Relaxed structures: amorphous SiO2/HfO2 with an oxide layer of 75% Pr and 25% Be

Each slab has the added oxide between SiO2 below and HfO2 above. Learned potentials melted, quenched and relaxed it. DFT then relaxed only its middle, for up to 12 steps.

A slab (Be2Hf24O107Pr6Si24), relaxed in r2SCAN:
163
Lattice="10.5 0 0 0 10.5 0 0 0 29" pbc="T T F"
O 0.076 7.246 5.227
O 2.615 6.814 5.403
O 3.907 4.44 5.807
O 7.717 6.801 5.756
O 5.443 2.107 5.893
O 6.523 4.466 5.944
O 1.752 9.341 5.868
O 5.176 6.732 6.045
Si 1.427 7.761 5.978
O 3.986 0.092 6.053
Si 3.738 6.014 6.235
Si 9.23 7.217 6.156
O 6.92 10.473 6.239
O 9.103 8.836 6.342
Si 5.208 3.607 6.37
Si 6.545 5.991 6.512
Si 5.449 0.635 6.573
Si 2.524 10.424 6.8
O 1.488 1.186 7.026
Si 8.323 10.082 7.009
O 9.348 0.839 7.211
O 10.342 3.313 7.24
O 9.539 5.99 7.2
O 1.266 7.563 7.595
Si 0.108 1.765 7.721
O 3.376 6.123 7.82
O 5.057 3.62 7.987
Si 10.142 4.735 8.021
O 5.37 0.556 8.192
O 6.45 5.825 8.163
O 2.964 9.984 8.319
O 7.96 9.428 8.436
O 1.083 5.178 8.631
Si 2.001 6.512 8.591
Si 5.653 4.68 9.05
Si 4.172 0.146 9.198
O 0.201 1.654 9.306
O 9.238 4.51 9.324
O 4.428 5.235 9.986
Si 7.862 9.018 10.001
O 3.814 1.45 10.05
O 2.09 7.052 10.115
O 6.685 7.867 10.082
O 6.621 3.968 10.152
O 4.456 9.435 10.233
Si 0.555 2.029 10.839
O 1.901 2.906 10.922
Si 9.61 4.552 10.89
Si 5.718 8.823 10.998
O 9.106 8.816 10.956
O 6.88 10.063 11.002
O 9.811 2.998 11.346
O 0.379 5.419 11.328
Si 3.244 2.135 11.411
Si 4.291 4.94 11.577
O 8.341 5.268 11.607
Si 1.639 6.432 11.561
Si 6.943 4.398 11.706
O 0.58 0.757 11.768
O 4.263 3.33 11.869
O 5.718 5.329 12.248
O 2.944 5.624 12.15
O 5.329 8.011 12.296
Pr 8.815 0.628 12.499
O 3.19 1.18 12.668
O 7.209 3.149 12.667
O 1.077 7.434 12.674
Pr 9.211 7.5 13.121
O 9.994 9.638 13.641
Pr 1.839 9.771 13.557
Si 4.836 8.356 13.848
Pr 5.393 1.628 13.865
O 4.795 9.939 13.856
Be 7.86 3.764 14.13
O 3.351 7.803 14.152
O 7.437 0.635 14.296
O 8.168 5.331 14.313
O 9.209 2.799 14.381
O 1.358 3.17 14.739
O 5.935 7.513 14.74
O 6.839 3.139 15.206
Pr 2.26 5.996 15.334
Si 10.404 3.25 15.416
O 3.784 4.179 15.416
O 9.098 7.735 15.375
O 2.405 0.396 15.546
Hf 8.139 1.564 15.935
Hf 2.794 2.356 15.939
O 10.299 4.779 15.954
O 4.748 1.984 16.073
O 1.281 8.343 16.117
Hf 8.573 5.918 16.163
Si 5.683 7.502 16.362
O 10.089 2.132 16.599
Hf 5.484 3.923 16.599
O 4.922 8.863 16.681
O 4.785 6.17 16.81
O 8.378 10.277 16.849
Hf 9.819 8.782 17.036
O 7.122 7.293 17.116
Hf 2.424 9.623 17.161
O 7.354 4.699 17.276
O 2.102 5.624 17.512
O 9.946 6.819 17.594
O 7.22 1.919 17.681
O 2.208 2.447 17.763
O 0.659 10.262 17.871
O 3.941 0.147 18.142
Be 4.747 9.246 18.241
O 4.729 3.617 18.425
O 3.373 8.178 18.446
Hf 7.472 0.124 18.77
Hf 0.478 1.71 18.843
Hf 0.416 5.538 18.827
Hf 3.734 6.303 18.763
O 10.278 3.663 18.854
O 8.735 8.882 18.885
O 6.132 9.056 19.009
Hf 3.974 1.847 19.192
Hf 7.374 7.408 19.245
Pr 7.843 3.593 19.352
O 9.081 1.159 19.596
O 5.675 6.233 19.615
O 5.792 1.136 19.744
O 8.902 5.906 19.703
O 2.111 1.155 19.816
O 2.091 5.92 19.838
O 0.389 2.266 21.383
O 3.88 2.266 21.382
O 7.386 2.261 21.38
O 0.392 7.513 21.364
O 3.875 7.514 21.365
O 7.385 7.508 21.362
O 0.387 4.984 21.576
O 3.887 4.985 21.576
O 7.387 4.979 21.566
O 0.39 10.238 21.566
O 3.885 10.238 21.566
O 7.387 10.234 21.559
Hf 5.638 6.096 21.849
Hf 9.137 6.095 21.849
Hf 2.137 0.857 21.863
Hf 5.638 0.851 21.858
Hf 9.139 0.851 21.859
Hf 2.137 6.101 21.854
Hf 7.388 8.76 22.945
Hf 0.387 3.514 22.97
Hf 3.887 3.515 22.969
Hf 7.387 3.512 22.966
Hf 0.389 8.761 22.95
Hf 3.885 8.763 22.951
O 2.136 2.219 23.345
O 5.637 2.216 23.336
O 9.137 2.214 23.338
O 2.136 7.469 23.329
O 5.635 7.467 23.316
O 9.138 7.464 23.317
O 2.137 4.663 23.389
O 5.64 4.661 23.388
O 9.134 4.659 23.387
O 2.137 9.911 23.382
O 5.639 9.907 23.377
O 9.136 9.904 23.375

A slab (Be2Hf24O107Pr6Si24), relaxed in r2SCAN:
163
Lattice="10.5 0 0 0 10.5 0 0 0 29" pbc="T T F"
O 3.533 9.895 5.214
O 1.272 0.677 5.303
O 3.287 2.171 5.27
O 3.229 7.18 5.564
O 9.991 2.781 5.657
Si 2.821 0.724 5.817
O 2.45 4.68 5.781
O 9.232 0.253 6.006
O 5.011 3.895 5.958
Si 0.002 1.269 6.064
O 7.404 2.807 6.114
Si 3.462 3.5 6.177
Si 3.416 8.642 6.245
Si 2.376 6.126 6.475
Si 8.826 3.444 6.585
O 0.836 6.633 6.637
O 8.62 5.064 6.684
Si 6.089 3.212 6.961
O 1.993 8.897 7.041
O 7.237 9.408 7.132
O 4.726 8.61 7.178
Si 8.752 9.887 7.306
O 3.221 0.674 7.423
O 6.768 6.92 7.378
O 9.786 8.64 7.478
O 0.48 1.343 7.624
Si 0.744 7.982 7.567
O 5.498 1.942 7.783
O 3.233 3.182 7.776
Si 7.53 5.58 7.8
Si 6.188 8.374 7.796
O 6.457 4.384 8.012
O 3.021 6.167 7.99
O 9.069 2.975 8.127
Si 3.953 1.817 8.325
O 8.807 0.345 8.625
Si 9.789 1.639 8.684
O 1.126 7.604 9.102
O 8.199 5.743 9.289
Si 2.337 6.527 9.435
O 6.042 8.613 9.354
O 3.981 1.691 9.918
O 10.262 1.769 10.207
O 1.722 5.363 10.306
O 3.494 7.295 10.316
O 5.894 6.081 10.491
Si 7.417 5.615 10.702
Si 6.245 9.15 10.837
O 5.774 0.146 11.044
O 7.849 9.095 11.096
Si 4.692 6.817 11.297
Si 4.585 1.215 11.374
O 7.327 4.169 11.38
Si 9.84 2.126 11.75
O 8.328 6.53 11.729
O 5.409 8.183 11.851
O 10.333 8.208 11.877
O 8.178 1.73 11.965
O 9.984 3.679 12.013
Si 8.746 8.109 11.999
O 5.548 2.361 12.114
Pr 0.409 5.692 12.071
O 3.388 0.602 12.209
Si 7.065 2.903 12.308
O 4.14 5.83 12.421
O 0.098 1.126 12.755
Pr 1.499 9.888 12.755
O 8.204 8.508 13.503
O 1.901 5.602 13.813
O 7.405 3.111 13.922
Si 3.516 5.602 13.932
Pr 7.608 0.354 14.138
O 4.108 4.178 14.542
O 10.157 7.087 14.494
O 5.528 0.203 14.719
O 10.001 9.831 14.716
Si 9.275 8.375 14.804
O 10.068 3.327 14.949
O 4.19 6.735 14.857
O 2.311 9.94 14.887
Si 8.486 3.257 15.232
Be 3.206 3.43 15.598
Hf 3.905 0.18 15.74
O 3.013 1.914 15.825
O 8.278 1.766 15.938
Pr 0.304 5.409 15.898
Pr 0.613 0.986 15.99
O 8.043 4.635 15.994
O 8.262 8.417 16.045
Pr 5.59 5.473 16.086
O 2.316 4.47 16.322
O 4.646 3.926 17.605
O 4.358 9.806 17.555
O 9.703 0.088 17.709
O 9.499 6.51 17.799
O 6.935 6.56 17.816
O 1.651 6.73 17.757
O 1.73 10.077 17.753
O 9.732 3.315 17.867
O 4.216 6.675 17.867
O 7.097 10.164 17.882
O 7.089 3.164 17.981
Hf 8.048 8.325 18.058
Hf 8.134 1.418 18.192
Hf 2.871 4.942 18.198
Hf 2.827 8.407 18.223
Hf 8.195 4.851 18.275
O 2.167 2.983 18.45
Be 2.654 1.751 19.191
Hf 5.517 3.22 19.345
Hf 5.504 10.16 19.298
Hf 5.513 6.633 19.442
Hf 0.26 6.7 19.403
Hf 0.323 10.177 19.366
Hf 0.388 3.155 19.501
O 6.581 8.39 19.539
O 6.558 1.391 19.585
O 1.353 5.008 19.616
O 4.064 1.464 19.709
O 6.665 4.931 19.695
O 1.404 8.413 19.684
O 9.346 8.473 19.664
O 4.068 8.476 19.832
O 1.368 1.299 19.894
O 9.326 1.475 19.855
O 4.116 4.929 19.904
O 9.37 4.952 19.912
O 5.232 3.188 21.514
O 10.484 3.182 21.53
O 5.233 6.689 21.51
O 10.484 6.684 21.531
O 5.231 10.19 21.514
O 10.482 10.181 21.528
O 2.706 3.188 21.712
O 7.958 3.19 21.719
O 2.703 6.687 21.708
O 7.96 6.692 21.719
O 2.704 10.185 21.709
O 7.956 10.194 21.721
Hf 3.823 1.437 21.995
Hf 9.074 1.44 22.015
Hf 3.822 4.939 21.995
Hf 9.075 4.94 22.015
Hf 3.822 8.437 21.992
Hf 9.074 8.443 22.013
Hf 1.243 3.184 23.11
Hf 6.484 3.191 23.102
Hf 1.242 6.685 23.109
Hf 6.484 6.692 23.099
Hf 1.242 10.183 23.108
Hf 6.483 10.193 23.102
O 2.393 1.434 23.527
O 5.193 1.444 23.471
O 7.634 1.444 23.537
O 10.451 1.434 23.483
O 2.39 4.939 23.527
O 5.191 4.945 23.469
O 7.631 4.942 23.532
O 10.447 4.933 23.488
O 2.391 8.432 23.527
O 5.191 8.442 23.466
O 7.631 8.444 23.533
O 10.447 8.441 23.487

A slab (Be2Hf24O107Pr6Si24), relaxed in r2SCAN:
163
Lattice="10.5 0 0 0 10.5 0 0 0 29" pbc="T T F"
O 6.418 1.572 5.296
O 6.151 4.342 5.322
O 4.098 6.416 5.297
O 1.29 6.825 5.341
O 9.166 7.465 5.441
O 8.534 3.008 5.469
O 7.341 9.453 5.603
O 0.769 2.7 5.868
Si 6.956 3.012 5.865
O 10.021 4.987 5.931
Si 5.498 5.743 5.929
O 6.619 6.899 5.873
O 4.811 10.078 5.861
Si 2.75 7.057 6.036
Si 6.309 0.128 6.055
Si 10.364 6.546 6.071
Si 7.791 7.989 6.156
O 2.642 0.963 6.326
Si 9.867 3.431 6.276
O 2.774 8.665 6.267
Si 3.431 10.082 6.69
Si 2.055 2.389 6.824
O 3.116 3.634 6.845
O 5.06 5.32 7.436
O 2.64 6.227 7.43
O 6.863 2.955 7.499
O 6.517 0.387 7.64
O 10.346 6.828 7.682
Si 3.524 4.917 7.789
O 8.091 8.083 7.764
O 9.66 3.035 7.851
O 3.594 10.123 8.296
O 1.585 2.335 8.382
Si 6.589 1.735 8.526
Si 9.029 7.041 8.603
O 8.13 5.674 8.777
Si 0.238 2.922 9.069
O 3.572 4.499 9.32
O 5.209 1.866 9.354
O 7.73 1.735 9.662
O 0.458 4.373 9.778
Si 3.541 9.522 9.825
O 9.412 7.608 10.034
O 4.767 8.45 10.112
O 10.249 1.921 10.214
O 2.218 8.633 10.191
O 9.084 10.102 10.206
O 6.262 4.392 10.282
Si 7.483 5.476 10.256
Si 8.886 1.151 10.614
Si 4.614 4.467 10.553
O 3.662 0.349 10.783
Si 4.714 1.605 10.892
O 6.775 6.832 10.87
O 8.836 5.282 11.149
Si 9.326 8.801 11.103
Si -0.001 5.095 11.158
O 4.391 5.925 11.244
Si 5.233 7.333 11.198
O 0.928 6.425 11.34
O 4.19 3.114 11.351
Si 1.603 7.924 11.554
O 0.287 8.887 11.877
O 5.828 1.231 11.98
O 8.657 1.255 12.208
O 0.119 4.104 12.441
O 8.338 8.698 12.355
O 2.65 7.945 12.741
O 5.292 7.906 12.701
O 7.953 3.852 13.224
Hf 6.98 2.123 13.356
Be 3.966 8.147 13.509
Si 9.494 4.194 13.64
Pr 7.405 6.998 13.713
Pr 9.595 10.139 13.911
O 9.447 5.772 14.032
O 5.549 2.699 14.623
O 1.449 9.869 14.626
Be 10.473 6.7 14.67
O 7.829 1.098 14.82
O 10.016 3.317 14.882
O 9.808 8.037 15.04
O 4.03 8.517 15.018
O 5.746 6.221 15.136
O 1.351 6.343 15.196
O 7.288 8.353 15.58
Si 1.262 0.408 15.872
O 10.204 0.783 15.888
O 2.202 1.717 15.895
O 3.632 4.138 15.879
Hf 2.124 8.069 15.915
Hf 5.543 4.425 16.027
Pr 4.436 1.206 16.063
O 7.505 3.826 16.201
Hf 8.723 2.326 16.316
Pr 1.508 4.109 16.276
Hf 5.5 7.822 16.557
Hf 8.973 7.98 16.955
O 1.75 9.872 17.044
O 3.505 7.355 17.2
O 5.224 2.784 17.493
O 0.651 7.68 17.479
O 4.918 9.746 17.477
O 10.183 3.012 17.569
O 5.481 5.969 17.699
O 9.47 9.622 17.894
O 9.153 6.205 17.987
O 7.225 8.113 18.107
O 7.828 1.662 18.24
O 2.081 5.36 18.49
Hf 0.847 9.536 18.941
Hf 3.767 6.333 19.013
Hf 0.371 6.291 19.052
O 2.384 0.293 19.288
Hf 9.383 2.744 19.348
Hf 5.957 2.771 19.266
Hf 3.934 9.664 19.321
O 7.627 3.835 19.445
Pr 7.183 6.092 19.408
O 2.474 8.139 19.409
Pr 7.738 10.07 19.365
O 5.408 0.827 19.836
O 10.073 0.842 19.846
O 5.049 4.554 19.834
O 5.074 7.834 19.847
O 10.294 4.486 19.904
O 10.275 8.004 19.94
O 3.652 2.681 21.507
O 8.902 2.681 21.51
O 3.652 6.183 21.507
O 8.902 6.182 21.509
O 3.653 9.681 21.506
O 8.903 9.679 21.509
O 0.93 2.678 21.709
O 6.181 2.68 21.705
O 0.93 6.178 21.707
O 6.181 6.179 21.704
O 0.931 9.679 21.706
O 6.181 9.681 21.703
Hf 5.07 0.931 21.991
Hf 10.32 0.926 21.994
Hf 5.069 4.431 21.99
Hf 10.318 4.428 21.995
Hf 5.068 7.93 21.989
Hf 10.318 7.928 21.994
Hf 2.406 2.678 23.094
Hf 7.655 2.679 23.094
Hf 2.406 6.177 23.094
Hf 7.655 6.179 23.094
Hf 2.407 9.677 23.093
Hf 7.654 9.679 23.093
O 1.261 0.927 23.519
O 3.703 0.93 23.463
O 6.51 0.931 23.516
O 8.952 0.928 23.467
O 1.26 4.428 23.522
O 3.701 4.43 23.462
O 6.51 4.431 23.518
O 8.951 4.431 23.468
O 1.262 7.928 23.519
O 3.702 7.93 23.465
O 6.51 7.93 23.516
O 8.951 7.93 23.469

A slab (Be2Hf24O107Pr6Si24), relaxed in r2SCAN:
163
Lattice="10.5 0 0 0 10.5 0 0 0 29" pbc="T T F"
O 2.559 4.74 5.314
O 4.433 6.752 5.328
O 5.259 4.156 5.384
O 10.474 4.151 5.651
Si 4.066 5.213 5.762
O 2.59 8.597 5.761
O 5.133 9.379 5.824
O 5.955 1.586 5.869
O 10.284 9.016 6.039
O 7.864 3.404 6.062
Si 6.244 3.152 6.248
Si 4.122 8.143 6.167
Si 1.242 4.993 6.266
O 0.971 6.608 6.297
O 7.634 10.082 6.325
Si 6.064 0.06 6.482
Si 1.165 8.214 6.468
Si 9.262 3.897 6.726
Si 8.955 9.348 6.965
O 3.843 5.244 7.361
O 9.126 5.378 7.368
O 8.441 7.936 7.538
O 5.896 3.523 7.794
O 1.379 4.453 7.818
O 4.256 7.725 7.765
O 9.848 2.943 7.941
O 5.434 0.229 7.982
O 1.408 8.662 8.002
O 6.817 6.023 8.142
Si 8.358 6.497 8.218
O 9.446 10.3 8.179
Si 3.867 6.323 8.555
Si 0.545 3.571 8.915
Si 6.134 4.733 8.856
O 0.19 6.774 9.177
Si 1.415 7.784 9.347
O 7.4 0.896 9.439
Si 6.125 10.405 9.397
O 4.851 5.484 9.546
O 2.673 6.792 9.503
Si 8.93 0.413 9.602
O 6.658 8.829 9.633
O 1.505 2.534 9.683
O 8.479 6.421 9.891
O 6.997 4.013 10.02
O 10.35 4.432 10.07
O 9.76 1.609 10.255
Si 9.945 5.938 10.365
O 1.172 8.565 10.746
O 8.976 9.846 10.839
O 5.297 10.321 10.828
Si 0.704 1.862 10.952
Si 5.994 8.834 11.144
O 4.977 7.676 11.508
O 1.457 0.616 11.599
Si 7.173 4.178 11.619
O 0.059 6.426 11.817
O 8.715 4.521 12.022
O 6.274 5.434 12.102
O 0.56 2.885 12.207
Si 0.706 7.939 12.167
O 4.266 1.974 12.355
O 6.789 2.8 12.379
O 3.511 5.544 12.411
Si 4.902 6.303 12.43
O 7.112 8.948 12.398
Si 8.637 9.62 12.383
Be 9.917 3.757 12.712
O 9.765 8.529 12.847
Hf 2.578 1.427 13.112
Si 5.542 2.321 13.327
O 1.753 7.874 13.329
O 8.69 0.254 13.542
O 5.302 6.821 13.935
Pr 8.884 6.337 14.098
O 9.994 4.196 14.186
Pr 2.084 5.088 14.162
O 5.838 1.064 14.294
O 5.081 3.58 14.28
O 3.153 0.103 14.421
O 2.375 2.813 14.398
Be 8.69 3.64 14.864
O 7.567 4.645 14.854
Si 8.868 0.665 15.14
Hf 5.67 5.263 15.223
Pr 5.635 9.374 15.163
O 8.388 2.212 15.345
O 0.355 6.684 15.401
Pr 1.72 9.083 15.405
O 10.414 0.44 15.612
O 7.185 7.158 15.637
O 3.709 5.396 15.752
O 3.832 8.245 16.102
O 7.865 10.34 16.138
Pr 3.759 2.141 16.231
O 5.84 3.258 16.865
O 5.44 0.367 17.101
O 1.749 3.057 17.071
O 2.158 0.294 17.186
Hf 7.071 1.714 17.273
O 9.046 5.157 17.284
O 5.605 5.832 17.344
Hf 0.203 6.501 17.419
O 2.018 5.636 17.523
Hf 3.7 6.731 17.452
Hf 0.568 1.574 17.555
Hf 7.516 6.754 17.59
O 9.217 7.802 17.575
O 9.075 1.647 17.793
O 1.34 8.2 17.761
O 6.763 8.398 18.369
O 3.861 3.141 18.646
Pr 8.897 9.786 18.576
Hf 5.537 4.25 18.794
O 3.889 8.361 18.783
O 7.245 3.075 18.901
Hf 2.117 4.133 18.853
Hf 2.24 9.638 18.862
Hf 5.396 9.788 18.861
Hf 9.068 4.01 18.975
O 0.35 3.017 19.121
O 0.481 0.259 19.227
O 7.052 0.494 19.223
O 0.161 5.587 19.33
O 3.848 5.608 19.312
O 7.359 5.582 19.324
O 3.762 0.399 19.402
O 2.03 4.443 20.977
O 5.532 4.444 20.977
O 9.033 4.443 20.976
O 2.032 9.692 20.979
O 5.53 9.693 20.979
O 9.034 9.692 20.979
O 2.032 1.718 21.171
O 5.532 1.718 21.173
O 9.029 1.718 21.171
O 2.031 6.97 21.169
O 5.532 6.97 21.172
O 9.031 6.969 21.171
Hf 0.28 0.603 21.461
Hf 3.781 0.603 21.462
Hf 7.28 0.604 21.462
Hf 0.281 5.853 21.459
Hf 3.781 5.854 21.459
Hf 7.281 5.854 21.46
Hf 2.032 3.189 22.56
Hf 5.532 3.19 22.56
Hf 9.031 3.19 22.56
Hf 2.032 8.439 22.561
Hf 5.532 8.44 22.562
Hf 9.033 8.439 22.562
O 0.28 4.484 22.934
O 3.78 4.484 22.934
O 7.283 4.483 22.933
O 0.282 9.734 22.936
O 3.781 9.733 22.937
O 7.281 9.732 22.936
O 0.281 2.042 22.983
O 3.781 2.042 22.986
O 7.281 2.042 22.989
O 0.282 7.291 22.985
O 3.78 7.292 22.986
O 7.282 7.291 22.988

A slab (Be2Hf24O107Pr6Si24), relaxed in r2SCAN:
163
Lattice="10.5 0 0 0 10.5 0 0 0 29" pbc="T T F"
O 8.712 0.802 5.261
O 3.571 0.845 5.428
O 0.924 1.578 5.376
O 3.072 6.178 5.417
O 9.361 3.34 5.503
O 2.744 3.464 5.517
O 8.337 8.736 5.702
O 6.132 10.405 5.659
Si 9.87 1.815 5.84
O 0.664 5.128 5.824
Si 2.43 1.911 5.945
O 8.807 6.131 5.912
O 4.128 8.732 5.887
Si 7.721 10.218 6.004
Si 2.249 4.91 6.065
Si 9.651 4.77 6.247
Si 4.583 10.281 6.186
Si 3.612 7.319 6.473
Si 8.448 7.494 6.743
O 9.931 1.533 7.444
O 4.711 6.505 7.351
O 7.008 7.413 7.437
O 2.352 7.602 7.483
O 2.51 1.845 7.572
O 7.852 10.403 7.617
O 2.392 4.998 7.69
O 4.439 0.126 7.789
O 9.295 4.494 7.819
O 9.434 7.773 8.021
O 7.606 2.42 8.113
O 6.715 4.896 8.201
Si 6.062 6.389 8.211
Si 8.604 1.15 8.298
Si 2.115 6.365 8.522
Si 3.667 1.329 8.591
Si 7.96 3.932 8.572
O 4.771 2.489 8.967
O 0.676 6.538 9.234
Si 10.465 7.981 9.194
O 1.11 9.154 9.226
O 5.957 6.885 9.723
O 2.826 0.644 9.818
O 8.907 0.752 9.82
O 3.092 6.32 9.807
O 8.508 3.968 10.126
Si 2.055 9.84 10.387
O 9.539 8.361 10.484
Si 4.801 3.015 10.582
O 6.151 3.859 10.804
O 6.565 10.349 10.931
O 3.702 4.123 11.032
Si 7.979 0.588 11.138
O 3.052 8.871 11.154
Si 3.24 5.662 11.272
Si 7.607 3.568 11.409
Pr 6.128 8.036 11.55
O 0.859 10.214 11.527
O 4.752 1.773 11.57
Si 10.055 9.233 11.741
O 7.762 2.009 11.804
Be 5.371 0.452 11.868
O 1.877 5.488 12.136
O 4.13 6.75 12.159
O 8.89 10.252 12.205
Be 3.226 8.101 12.482
O 0.458 3.177 12.641
O 7.819 4.282 12.818
O 10.33 8.198 12.908
O 5.088 9.954 12.99
Si 0.841 4.664 13.101
O 10.023 5.629 13.121
O 7.757 7.235 13.106
Si 9.328 7.024 13.485
Pr 0.582 1.23 13.713
O 2.886 8.574 13.887
O 2.812 1.405 14.075
Si 7.546 3.897 14.391
O 5.944 4.076 14.594
O 1.422 4.559 14.637
Hf 4.006 10.361 14.642
O 8.195 2.472 14.817
Pr 3.726 3.519 15.005
O 9.547 7.267 15.068
O 3.957 5.955 15.236
Pr 6.23 6.505 15.18
O 9.252 10.373 15.212
O 8.174 5.067 15.314
O 5.045 1.384 15.693
Hf 2.962 7.583 15.732
O 4.799 8.671 15.743
O 2.371 9.95 16.042
O 0.435 1.749 16.092
Hf 9.043 8.685 16.318
Hf 8.935 1.557 16.392
Pr 10.383 5.251 16.404
O 7.16 8.43 16.417
O 1.303 7.088 16.716
Hf 1.252 0.332 17.344
O 4.05 3.292 17.364
O 9.238 3.356 17.486
Hf 5.481 1.787 17.583
O 6.039 6.287 17.663
O 9.305 7.09 17.68
O 3.685 7.529 17.684
O 9.766 10.266 17.706
O 7.442 1.043 17.812
Hf 5.435 8.482 17.766
O 4.79 10.42 17.884
O 6.522 3.579 18.308
O 1.744 4.752 18.542
O 2.206 1.594 18.581
Si 5.91 5.069 18.739
O 1.821 9.511 18.819
Pr 1.937 7.088 19.037
Hf 3.037 3.455 19.09
O 7.174 8.793 19.055
Hf 8.5 3.661 19.286
Hf 8.506 10.389 19.331
Hf 8.339 7.099 19.362
Hf 3.458 10.464 19.424
O 4.518 4.977 19.594
O 4.537 1.791 19.713
O 7.15 5.406 19.744
O 9.286 1.768 19.805
O 9.641 5.276 19.762
O 4.471 8.781 19.827
O 9.616 8.717 19.875
O 3.188 0.006 21.445
O 8.441 0 21.443
O 3.189 3.493 21.436
O 8.443 3.512 21.435
O 3.194 6.983 21.442
O 8.446 7.011 21.434
O 0.467 0.002 21.65
O 5.713 0.003 21.639
O 0.466 3.505 21.637
O 5.718 3.502 21.623
O 0.473 7.005 21.634
O 5.719 6.999 21.625
Hf 4.597 1.754 21.926
Hf 9.854 1.755 21.928
Hf 4.598 5.249 21.92
Hf 9.853 5.257 21.921
Hf 4.605 8.748 21.923
Hf 9.853 8.752 21.933
Hf 1.938 0 23.033
Hf 7.185 0.004 23.024
Hf 1.937 3.501 23.024
Hf 7.182 3.507 23.016
Hf 1.937 6.997 23.027
Hf 7.187 7.002 23.016
O 3.228 1.754 23.402
O 6.035 1.76 23.449
O 8.473 1.761 23.39
O 3.227 5.24 23.396
O 6.032 5.253 23.445
O 8.474 5.261 23.387
O 3.229 8.744 23.39
O 6.038 8.75 23.447
O 8.477 8.753 23.399
O 0.787 1.755 23.458
O 0.784 5.255 23.454
O 0.789 8.747 23.463

A slab (Be2Hf24O107Pr6Si24), relaxed in r2SCAN:
163
Lattice="10.5 0 0 0 10.5 0 0 0 29" pbc="T T F"
O 4.519 5.859 5.202
O 6.736 7.377 5.341
O 4.384 8.617 5.304
O 4.951 3.143 5.537
O 5.227 0.574 5.739
O 8.844 5.83 5.679
Si 5.155 7.275 5.725
O 8.979 3.137 5.878
O 2.621 10.382 5.991
O 0.638 4.596 6.136
Si 4.517 4.554 6.193
Si 4.161 9.939 6.21
Si 8.043 7.101 6.276
O 9.036 8.365 6.338
O 8.569 0.456 6.385
O 1.422 2.11 6.446
Si 9.541 4.578 6.395
Si 5.426 1.963 6.554
Si 8.461 1.982 6.9
O 3.075 4.313 6.887
Si 1.598 0.597 7.027
Si 1.624 3.633 7
O 6.899 2.22 7.119
Si 9.264 9.726 7.175
O 0.322 10.137 7.219
O 5.689 4.797 7.3
O 5.017 7.252 7.352
O 7.51 6.721 7.774
O 4.37 9.854 7.85
O 4.508 1.939 7.908
O 9.303 4.631 8.029
Si 6.006 6.187 8.072
O 9.339 2.092 8.281
O 2.257 0.732 8.505
O 1.1 3.578 8.553
O 8.564 9.489 8.642
Si 3.866 0.668 8.691
Si 10.008 3.449 8.914
O 5.616 5.999 9.582
Pr 4.364 4.133 9.773
O 7.314 0.768 9.989
O 4.532 0.627 10.13
Si 8.262 9.974 10.152
O 5.913 2.839 10.461
O 9.799 3.375 10.51
O 2.598 2.994 10.617
Si 5.952 1.277 10.709
O 7.319 8.898 10.915
O 9.674 10.249 10.931
O 1.302 1.041 12.037
Si 2.011 2.5 11.974
Si 9.844 3.778 12.103
O 9.699 5.389 12.052
O 5.929 0.704 12.193
Si 0.136 10.387 12.245
O 5.797 7.332 12.376
Si 7.123 8.29 12.398
O 1.05 9.048 12.473
O 0.91 3.546 12.648
O 4.144 5.072 12.569
O 8.644 7.741 12.67
O 3.109 7.411 13.024
O 3.232 2.522 13.1
O 8.929 2.987 13.164
O 5.926 3.266 13.154
Si 9.494 6.489 13.218
Si 4.547 6.609 13.161
Si 4.446 3.661 13.446
O 9.776 0.24 13.549
Si 1.712 8.064 13.594
O 6.959 9.383 13.609
Si 6.317 0.399 13.714
O 0.53 6.879 13.78
Be 9.078 1.578 14.144
Be 7.11 3.085 14.095
O 7.428 1.448 14.297
O 8.575 5.851 14.331
O 5.043 0.604 14.647
O 5.037 6.431 14.661
Pr 2.847 0.695 15.034
O 4.055 3.814 15.008
O 2.019 8.865 14.973
Pr 1.516 4.434 15.145
O 6.879 3.84 15.513
O 9.537 1.442 15.714
Pr 8.924 9.649 15.931
O 9.967 4.071 15.952
O 1.746 2.369 16.152
Hf 8.327 5.198 16.153
O 2.903 5.887 16.161
Hf 4.845 5.245 16.277
O 6.941 10.091 16.388
O 9.475 6.965 16.73
Pr 6.19 1.619 16.813
O 6.648 6.266 16.832
O 3.841 1.06 17.081
Hf 9.993 2.465 17.336
Pr 2.715 7.835 17.347
O 4.525 3.68 17.831
O 8.295 3.763 17.846
O 0.788 9.174 17.893
O 1.093 3.897 18
O 4.712 8.904 17.997
Hf 2.676 2.386 18.089
O 8.776 0.925 18.248
O 4.452 6.278 18.224
O 8.073 8.579 18.286
O 0.877 1.369 18.445
Hf 6.21 7.54 18.358
Hf 9.994 7.604 18.491
O 1.307 6.613 18.725
O 6.174 0.717 19.124
O 9.499 5.964 19.544
Hf 7.922 10.216 19.51
O 3.01 0.949 19.573
Hf 4.758 4.734 19.557
Hf 0.894 4.894 19.649
O 6.554 5.948 19.577
Hf 4.554 10.129 19.58
Hf 1.199 10.254 19.595
Hf 8.058 4.511 19.657
O 2.753 8.937 19.948
O 2.835 3.923 19.96
O 9.861 9.221 20.044
O 6.283 3.492 20.052
O 9.841 3.505 20.078
O 6.25 8.818 20.065
O 1.061 7.072 21.634
O 4.554 7.068 21.638
O 8.053 7.069 21.634
O 1.064 1.816 21.658
O 4.557 1.814 21.66
O 8.051 1.814 21.66
O 1.061 4.343 21.843
O 8.057 4.34 21.849
O 1.063 9.599 21.832
O 4.566 9.597 21.835
O 8.061 9.598 21.832
O 4.556 4.341 21.854
Hf 2.808 3.225 22.146
Hf 6.306 3.226 22.147
Hf 9.809 3.228 22.141
Hf 2.813 8.48 22.113
Hf 6.311 8.479 22.116
Hf 9.812 8.483 22.112
Hf 1.064 0.559 23.236
Hf 4.564 0.558 23.239
Hf 8.061 0.558 23.238
Hf 1.06 5.821 23.222
Hf 4.557 5.821 23.23
Hf 8.058 5.821 23.224
O 2.81 1.853 23.62
O 6.306 1.855 23.621
O 9.81 1.854 23.611
O 2.806 7.112 23.591
O 6.306 7.113 23.592
O 9.808 7.113 23.584
O 2.814 9.909 23.65
O 9.813 9.91 23.65
O 2.805 4.67 23.666
O 6.309 4.673 23.664
O 9.811 4.673 23.659
O 6.315 9.91 23.655
